Relaxed structures from a DFT study of Al2O3 (R-3c); corundum-type structure, in biaxial tension in (11-20)

They can include metastable forms, forms that only their symmetry keeps from distorting, and reference structures, such as a clean host or a free molecule. Many lattices were held, and may come from another functional.

The crystal (Al2O3), relaxed in r2SCAN with its biaxial tensile strain held at 0.8% and its other strains free:
{"group": "C2/c", "cell": {"a": 8.302, "b": 4.735, "c": 5.167, "beta": 122.39}, "sites": [["Al", "8f", 0.1022, 0.2496, 0.055], ["O", "4e", 0, 0.0567, 0.25], ["O", "8f", 0.1531, 0.4034, 0.7506]]}

The crystal (Al2O3), relaxed in r2SCAN with its biaxial tensile strain held at 2% and its other strains free:
{"group": "C2/c", "cell": {"a": 8.401, "b": 4.703, "c": 5.228, "beta": 122.39}, "sites": [["Al", "8f", 0.1028, 0.249, 0.5543], ["O", "4e", 0, 0.0571, 0.75], ["O", "8f", 0.1532, 0.404, 0.2514]]}

The crystal (Al2O3), relaxed in r2SCAN with its biaxial tensile strain held at 4% and its other strains free:
{"group": "C2/c", "cell": {"a": 8.566, "b": 4.651, "c": 5.331, "beta": 122.39}, "sites": [["Al", "8f", 0.1041, 0.2478, 0.5533], ["O", "4e", 0, 0.057, 0.75], ["O", "8f", 0.1536, 0.4055, 0.253]]}

The crystal (Al2O3), relaxed in r2SCAN with its biaxial tensile strain held at 6% and its other strains free:
{"group": "C2/c", "cell": {"a": 8.731, "b": 4.598, "c": 5.433, "beta": 122.39}, "sites": [["Al", "8f", 0.1059, 0.2465, 0.0523], ["O", "4e", 0, 0.0563, 0.25], ["O", "8f", 0.1544, 0.4076, 0.755]]}

The crystal (Al2O3), relaxed in r2SCAN with its biaxial tensile strain held at 8% and its other strains free:
{"group": "C2/c", "cell": {"a": 8.896, "b": 4.542, "c": 5.536, "beta": 122.39}, "sites": [["Al", "8f", 0.1084, 0.2448, 0.0517], ["O", "4e", 0, 0.0545, 0.25], ["O", "8f", 0.1558, 0.4108, 0.7575]]}

The crystal (Al2O3), relaxed in r2SCAN with its biaxial tensile strain held at 10% and its other strains free:
{"group": "C2/c", "cell": {"a": 9.06, "b": 4.483, "c": 5.638, "beta": 122.39}, "sites": [["Al", "8f", 0.1118, 0.2424, 0.0519], ["O", "4e", 0, 0.0504, 0.25], ["O", "8f", 0.1581, 0.4158, 0.7619]]}

The crystal (Al2O3), relaxed in r2SCAN with its biaxial tensile strain held at 14% and its other strains free:
{"group": "C2/c", "cell": {"a": 9.39, "b": 4.367, "c": 5.844, "beta": 122.39}, "sites": [["Al", "8f", 0.1202, 0.2365, 0.0519], ["O", "4e", 0, 0.036, 0.25], ["O", "8f", 0.1655, 0.4332, 0.7752]]}

The crystal (Al2O3), relaxed in r2SCAN with its biaxial tensile strain held at 16% and its other strains free:
{"group": "C2/c", "cell": {"a": 9.554, "b": 4.306, "c": 5.946, "beta": 122.39}, "sites": [["Al", "8f", 0.1241, 0.236, 0.5491], ["O", "4e", 0, 0.0252, 0.75], ["O", "8f", 0.1696, 0.4441, 0.2829]]}

The crystal (Al2O3), relaxed in r2SCAN with its biaxial tensile strain held at 12% and its other strains free:
{"group": "C2/c", "cell": {"a": 9.225, "b": 4.425, "c": 5.741, "beta": 122.39}, "sites": [["Al", "8f", 0.116, 0.2396, 0.052], ["O", "4e", 0, 0.0439, 0.25], ["O", "8f", 0.1616, 0.4237, 0.7681]]}

The crystal (Al2O3), relaxed in PBEsol with its biaxial tensile strain held at 0.8% and its other strains free:
{"group": "C2/c", "cell": {"a": 8.337, "b": 4.753, "c": 5.182, "beta": 122.43}, "sites": [["Al", "8f", 0.1024, 0.2496, 0.0557], ["O", "4e", 0, 0.0563, 0.25], ["O", "8f", 0.1529, 0.4031, 0.7506]]}

The crystal (Al2O3), relaxed in PBEsol with its biaxial tensile strain held at 2% and its other strains free:
{"group": "C2/c", "cell": {"a": 8.437, "b": 4.72, "c": 5.243, "beta": 122.43}, "sites": [["Al", "8f", 0.1031, 0.249, 0.0549], ["O", "4e", 0, 0.0569, 0.25], ["O", "8f", 0.153, 0.4036, 0.7514]]}

The crystal (Al2O3), relaxed in PBEsol with its biaxial tensile strain held at 4% and its other strains free:
{"group": "C2/c", "cell": {"a": 8.602, "b": 4.665, "c": 5.346, "beta": 122.43}, "sites": [["Al", "8f", 0.1043, 0.2478, 0.5538], ["O", "4e", 0, 0.0571, 0.75], ["O", "8f", 0.1532, 0.4047, 0.2529]]}

The crystal (Al2O3), relaxed in PBEsol with its biaxial tensile strain held at 6% and its other strains free:
{"group": "C2/c", "cell": {"a": 8.767, "b": 4.609, "c": 5.449, "beta": 122.43}, "sites": [["Al", "8f", 0.106, 0.2465, 0.0528], ["O", "4e", 0, 0.0567, 0.25], ["O", "8f", 0.154, 0.4066, 0.7548]]}

The crystal (Al2O3), relaxed in PBEsol with its biaxial tensile strain held at 8% and its other strains free:
{"group": "C2/c", "cell": {"a": 8.933, "b": 4.552, "c": 5.552, "beta": 122.43}, "sites": [["Al", "8f", 0.1083, 0.2449, 0.0521], ["O", "4e", 0, 0.0552, 0.25], ["O", "8f", 0.1552, 0.4094, 0.7573]]}

The crystal (Al2O3), relaxed in PBEsol with its biaxial tensile strain held at 10% and its other strains free:
{"group": "C2/c", "cell": {"a": 9.098, "b": 4.492, "c": 5.655, "beta": 122.43}, "sites": [["Al", "8f", 0.1112, 0.2428, 0.5515], ["O", "4e", 0, 0.0526, 0.75], ["O", "8f", 0.1572, 0.4135, 0.2607]]}

The crystal (Al2O3), relaxed in PBEsol with its biaxial tensile strain held at 14% and its other strains free:
{"group": "C2/c", "cell": {"a": 9.429, "b": 4.368, "c": 5.86, "beta": 122.43}, "sites": [["Al", "8f", 0.1193, 0.2375, 0.0508], ["O", "4e", 0, 0.0394, 0.25], ["O", "8f", 0.1642, 0.4297, 0.7735]]}

The crystal (Al2O3), relaxed in PBEsol with its biaxial tensile strain held at 16% and its other strains free:
{"group": "C2/c", "cell": {"a": 9.594, "b": 4.306, "c": 5.963, "beta": 122.43}, "sites": [["Al", "8f", 0.1233, 0.2369, 0.0483], ["O", "4e", 0, 0.0289, 0.25], ["O", "8f", 0.1684, 0.441, 0.7816]]}

The crystal (Al2O3), relaxed in PBEsol with its biaxial tensile strain held at 12% and its other strains free:
{"group": "C2/c", "cell": {"a": 9.264, "b": 4.43, "c": 5.757, "beta": 122.43}, "sites": [["Al", "8f", 0.1153, 0.2401, 0.0513], ["O", "4e", 0, 0.0466, 0.25], ["O", "8f", 0.1605, 0.4209, 0.7669]]}

The crystal (Al2O3), relaxed in RPBE with its biaxial tensile strain held at 0.8% and its other strains free:
{"group": "C2/c", "cell": {"a": 8.447, "b": 4.817, "c": 5.258, "beta": 122.38}, "sites": [["Al", "8f", 0.1025, 0.2496, 0.0559], ["O", "4e", 0, 0.0566, 0.25], ["O", "8f", 0.1532, 0.4036, 0.7506]]}

The crystal (Al2O3), relaxed in RPBE with its biaxial tensile strain held at 2% and its other strains free:
{"group": "C2/c", "cell": {"a": 8.548, "b": 4.785, "c": 5.321, "beta": 122.38}, "sites": [["Al", "8f", 0.1032, 0.249, 0.5551], ["O", "4e", 0, 0.0567, 0.75], ["O", "8f", 0.1534, 0.4044, 0.2514]]}

The crystal (Al2O3), relaxed in RPBE with its biaxial tensile strain held at 4% and its other strains free:
{"group": "C2/c", "cell": {"a": 8.715, "b": 4.732, "c": 5.425, "beta": 122.38}, "sites": [["Al", "8f", 0.1047, 0.2478, 0.5542], ["O", "4e", 0, 0.0559, 0.75], ["O", "8f", 0.1539, 0.4062, 0.2531]]}

The crystal (Al2O3), relaxed in RPBE with its biaxial tensile strain held at 6% and its other strains free:
{"group": "C2/c", "cell": {"a": 8.883, "b": 4.678, "c": 5.53, "beta": 122.38}, "sites": [["Al", "8f", 0.1066, 0.2463, 0.5537], ["O", "4e", 0, 0.0545, 0.75], ["O", "8f", 0.1548, 0.4087, 0.2549]]}

The crystal (Al2O3), relaxed in RPBE with its biaxial tensile strain held at 8% and its other strains free:
{"group": "C2/c", "cell": {"a": 9.05, "b": 4.623, "c": 5.634, "beta": 122.38}, "sites": [["Al", "8f", 0.1095, 0.2442, 0.0535], ["O", "4e", 0, 0.0512, 0.25], ["O", "8f", 0.1566, 0.4128, 0.758]]}

The crystal (Al2O3), relaxed in RPBE with its biaxial tensile strain held at 10% and its other strains free:
{"group": "C2/c", "cell": {"a": 9.218, "b": 4.564, "c": 5.738, "beta": 122.38}, "sites": [["Al", "8f", 0.1137, 0.2412, 0.0538], ["O", "4e", 0, 0.0462, 0.25], ["O", "8f", 0.1596, 0.4193, 0.7632]]}

The crystal (Al2O3), relaxed in RPBE with its biaxial tensile strain held at 14% and its other strains free:
{"group": "C2/c", "cell": {"a": 9.553, "b": 4.458, "c": 5.947, "beta": 122.38}, "sites": [["Al", "8f", 0.1222, 0.2354, 0.5537], ["O", "4e", 0, 0.0276, 0.75], ["O", "8f", 0.1674, 0.4393, 0.2771]]}

The crystal (Al2O3), relaxed in RPBE with its biaxial tensile strain held at 12% and its other strains free:
{"group": "C2/c", "cell": {"a": 9.386, "b": 4.509, "c": 5.843, "beta": 122.38}, "sites": [["Al", "8f", 0.118, 0.2381, 0.5542], ["O", "4e", 0, 0.0379, 0.75], ["O", "8f", 0.1633, 0.4284, 0.2697]]}
